Relaxed structures from a DFT study of W(CO) adsorbed on W(110)

They can include metastable forms and reference structures, such as a clean host or a free molecule. Learned potentials proposed many of the starting structures, and made any amorphous part.

A slab (COW65), relaxed in rev-vdW-DF2 with the first 32 atoms held:
67
Lattice="10.9878 0 0 -3.6626 10.3594 0 0 0 22.5" pbc="T T F"
W 0 0 6
W 2.747 0 6
W 5.494 0 6
W 8.241 0 6
W -0.916 2.59 6
W 1.831 2.59 6
W 4.578 2.59 6
W 7.325 2.59 6
W -1.831 5.18 6
W 0.916 5.18 6
W 3.663 5.18 6
W 6.41 5.18 6
W -2.747 7.769 6
W 0 7.769 6
W 2.747 7.769 6
W 5.494 7.769 6
W 0.916 1.295 8.243
W 3.663 1.295 8.243
W 6.41 1.295 8.243
W 9.156 1.295 8.243
W 0 3.885 8.243
W 2.747 3.885 8.243
W 5.494 3.885 8.243
W 8.241 3.885 8.243
W -0.916 6.475 8.243
W 1.831 6.475 8.243
W 4.578 6.475 8.243
W 7.325 6.475 8.243
W -1.831 9.064 8.243
W 0.916 9.064 8.243
W 3.663 9.064 8.243
W 6.41 9.064 8.243
W 0.01 0.017 10.481
W 2.747 0.002 10.489
W 8.244 0.003 10.476
W -0.902 2.61 10.467
W 1.844 2.589 10.498
W 4.592 2.587 10.498
W 7.338 2.597 10.491
W -1.834 5.187 10.485
W 0.915 5.179 10.495
W 3.666 5.165 10.479
W 6.39 5.19 10.509
W 2.744 7.732 10.465
W -0.008 7.772 10.485
W 5.484 7.769 10.503
W 8.232 7.778 10.496
W 1.822 10.357 10.479
W -0.003 3.87 12.636
W 1.836 6.475 12.622
W 7.387 6.452 12.647
W 3.578 9.087 12.638
W 0.932 1.281 12.659
W 3.681 1.293 12.668
W 6.403 1.31 12.737
W 9.17 1.283 12.697
W 2.766 3.896 12.65
W 5.497 3.876 12.665
W 8.233 3.868 12.666
W -0.91 6.473 12.656
W 6.435 9.049 12.73
W -1.843 9.057 12.664
W 0.89 9.079 12.659
W 4.591 6.521 12.848
C 5.065 8.325 14.22
W 4.509 10.298 14.577
O 4.863 7.12 14.785

A slab (COW65), relaxed in rev-vdW-DF2 with the first 32 atoms held:
67
Lattice="10.9878 0 0 -3.6626 10.3594 0 0 0 22.5" pbc="T T F"
W 0 0 6
W 2.747 0 6
W 5.494 0 6
W 8.241 0 6
W -0.916 2.59 6
W 1.831 2.59 6
W 4.578 2.59 6
W 7.325 2.59 6
W -1.831 5.18 6
W 0.916 5.18 6
W 3.663 5.18 6
W 6.41 5.18 6
W -2.747 7.769 6
W 0 7.769 6
W 2.747 7.769 6
W 5.494 7.769 6
W 0.916 1.295 8.243
W 3.663 1.295 8.243
W 6.41 1.295 8.243
W 9.156 1.295 8.243
W 0 3.885 8.243
W 2.747 3.885 8.243
W 5.494 3.885 8.243
W 8.241 3.885 8.243
W -0.916 6.475 8.243
W 1.831 6.475 8.243
W 4.578 6.475 8.243
W 7.325 6.475 8.243
W -1.831 9.064 8.243
W 0.916 9.064 8.243
W 3.663 9.064 8.243
W 6.41 9.064 8.243
W 2.749 -0.001 10.49
W 5.488 0.007 10.489
W 8.242 0 10.495
W 1.823 2.585 10.493
W 4.567 2.598 10.492
W 7.317 2.593 10.489
W 10.053 2.571 10.462
W 0.922 5.175 10.48
W 3.665 5.19 10.493
W 6.411 5.178 10.49
W 9.156 5.175 10.492
W -2.739 7.764 10.492
W 0.005 7.771 10.492
W 2.758 7.794 10.462
W 5.502 7.765 10.495
W -3.655 10.353 10.495
W 9.157 1.302 12.636
W 3.656 9.062 12.635
W 0.93 1.273 12.658
W 3.667 1.295 12.661
W 6.408 1.296 12.655
W -0.022 3.865 12.679
W 5.495 3.881 12.661
W 8.223 3.892 12.665
W -0.897 6.461 12.71
W 1.843 6.502 12.679
W 4.604 6.469 12.657
W 7.342 6.477 12.662
W -1.828 9.049 12.662
W 0.903 9.079 12.665
W 6.413 9.062 12.658
W 2.743 3.888 12.777
W 1.175 4.999 14.579
C 2.594 4.032 15.676
O 3.398 3.492 16.32

A slab (COW65), relaxed in rev-vdW-DF2 with the first 32 atoms held:
67
Lattice="10.9878 0 0 -3.6626 10.3594 0 0 0 22.5" pbc="T T F"
W 0 0 6
W 2.747 0 6
W 5.494 0 6
W 8.241 0 6
W -0.916 2.59 6
W 1.831 2.59 6
W 4.578 2.59 6
W 7.325 2.59 6
W -1.831 5.18 6
W 0.916 5.18 6
W 3.663 5.18 6
W 6.41 5.18 6
W -2.747 7.769 6
W 0 7.769 6
W 2.747 7.769 6
W 5.494 7.769 6
W 0.916 1.295 8.243
W 3.663 1.295 8.243
W 6.41 1.295 8.243
W 9.156 1.295 8.243
W 0 3.885 8.243
W 2.747 3.885 8.243
W 5.494 3.885 8.243
W 8.241 3.885 8.243
W -0.916 6.475 8.243
W 1.831 6.475 8.243
W 4.578 6.475 8.243
W 7.325 6.475 8.243
W -1.831 9.064 8.243
W 0.916 9.064 8.243
W 3.663 9.064 8.243
W 6.41 9.064 8.243
W 8.229 0.005 10.503
W 10.973 0.005 10.498
W -0.916 2.594 10.487
W 1.825 2.589 10.48
W 4.562 2.564 10.458
W 7.325 2.575 10.499
W -1.808 5.202 10.45
W 0.923 5.181 10.488
W 3.658 5.186 10.484
W 6.433 5.183 10.485
W 0.001 7.778 10.498
W 2.752 7.771 10.497
W 5.497 7.766 10.497
W 8.231 7.775 10.493
W -0.926 10.355 10.492
W 1.824 10.353 10.481
W 3.644 1.31 12.635
W -0.912 6.462 12.635
W 3.659 9.07 12.65
W 0.93 1.292 12.662
W 6.408 1.34 12.742
W 0.039 3.89 12.654
W 2.71 3.902 12.669
W 5.399 3.882 12.65
W 8.307 3.939 12.692
W 1.834 6.488 12.667
W 4.561 6.479 12.688
W 7.3 6.461 12.706
W -1.844 9.05 12.655
W 6.409 9.03 12.668
W 0.922 9.093 12.651
W 9.224 1.261 12.782
C 7.813 2.12 14.287
W 6.811 3.857 14.641
O 8.828 1.473 14.824

A slab (COW65), relaxed in rev-vdW-DF2 with the first 32 atoms held:
67
Lattice="10.9878 0 0 -3.6626 10.3594 0 0 0 22.5" pbc="T T F"
W 0 0 6
W 2.747 0 6
W 5.494 0 6
W 8.241 0 6
W -0.916 2.59 6
W 1.831 2.59 6
W 4.578 2.59 6
W 7.325 2.59 6
W -1.831 5.18 6
W 0.916 5.18 6
W 3.663 5.18 6
W 6.41 5.18 6
W -2.747 7.769 6
W 0 7.769 6
W 2.747 7.769 6
W 5.494 7.769 6
W 0.916 1.295 8.243
W 3.663 1.295 8.243
W 6.41 1.295 8.243
W 9.156 1.295 8.243
W 0 3.885 8.243
W 2.747 3.885 8.243
W 5.494 3.885 8.243
W 8.241 3.885 8.243
W -0.916 6.475 8.243
W 1.831 6.475 8.243
W 4.578 6.475 8.243
W 7.325 6.475 8.243
W -1.831 9.064 8.243
W 0.916 9.064 8.243
W 3.663 9.064 8.243
W 6.41 9.064 8.243
W 0.026 0.038 10.441
W 8.257 0.015 10.474
W -0.921 2.611 10.494
W 1.833 2.593 10.493
W 4.588 2.573 10.479
W 7.327 2.592 10.485
W 0.897 5.19 10.49
W 3.637 5.151 10.465
W 6.4 5.171 10.486
W 9.139 5.196 10.5
W -2.753 7.783 10.496
W 0 7.766 10.493
W 2.751 7.751 10.522
W 5.48 7.757 10.495
W 1.853 10.342 10.501
W -0.9 10.357 10.488
W 0.906 1.298 12.628
W 2.743 3.835 12.61
W 6.465 9.167 12.637
W 3.67 1.282 12.655
W 6.412 1.276 12.663
W 9.134 1.335 12.658
W 5.506 3.834 12.652
W -0.005 3.898 12.652
W 8.231 3.899 12.67
W 4.596 6.338 12.696
W -0.924 6.478 12.674
W 1.781 6.518 12.721
W -1.807 9.059 12.667
W 0.918 9.08 12.669
W 7.262 6.478 12.775
W 3.711 9.074 12.772
C 3.882 7.63 14.332
O 3.114 6.514 14.413
W 5.866 7.851 14.607

A slab (COW65), relaxed in rev-vdW-DF2 with the first 32 atoms held:
67
Lattice="10.9878 0 0 -3.6626 10.3594 0 0 0 22.5" pbc="T T F"
W 0 0 6
W 2.747 0 6
W 5.494 0 6
W 8.241 0 6
W -0.916 2.59 6
W 1.831 2.59 6
W 4.578 2.59 6
W 7.325 2.59 6
W -1.831 5.18 6
W 0.916 5.18 6
W 3.663 5.18 6
W 6.41 5.18 6
W -2.747 7.769 6
W 0 7.769 6
W 2.747 7.769 6
W 5.494 7.769 6
W 0.916 1.295 8.243
W 3.663 1.295 8.243
W 6.41 1.295 8.243
W 9.156 1.295 8.243
W 0 3.885 8.243
W 2.747 3.885 8.243
W 5.494 3.885 8.243
W 8.241 3.885 8.243
W -0.916 6.475 8.243
W 1.831 6.475 8.243
W 4.578 6.475 8.243
W 7.325 6.475 8.243
W -1.831 9.064 8.243
W 0.916 9.064 8.243
W 3.663 9.064 8.243
W 6.41 9.064 8.243
W 2.747 0.008 10.493
W 5.49 0.004 10.492
W 10.977 0.008 10.483
W -0.9 2.594 10.488
W 1.852 2.609 10.457
W 4.588 2.587 10.488
W 7.343 2.577 10.502
W 0.908 5.187 10.496
W 3.663 5.179 10.497
W 6.415 5.171 10.489
W 9.152 5.182 10.492
W 5.482 7.743 10.457
W -0.01 7.777 10.496
W 2.738 7.775 10.497
W 8.233 7.767 10.493
W 4.579 10.344 10.489
W 0.006 3.917 12.645
W 2.747 3.88 12.636
W 4.583 6.476 12.636
W 3.634 9.048 12.645
W 0.934 1.309 12.677
W 3.682 1.28 12.665
W 6.394 1.294 12.659
W 5.498 3.882 12.651
W 8.237 3.9 12.659
W -0.916 6.502 12.67
W 1.828 6.477 12.664
W 7.345 6.461 12.665
W 6.403 9.042 12.677
W -1.853 9.079 12.743
W 0.89 9.056 12.67
W 9.138 1.307 12.851
W 10.941 0.033 14.564
C 9.165 1.284 14.84
O 9.428 1.098 16.017
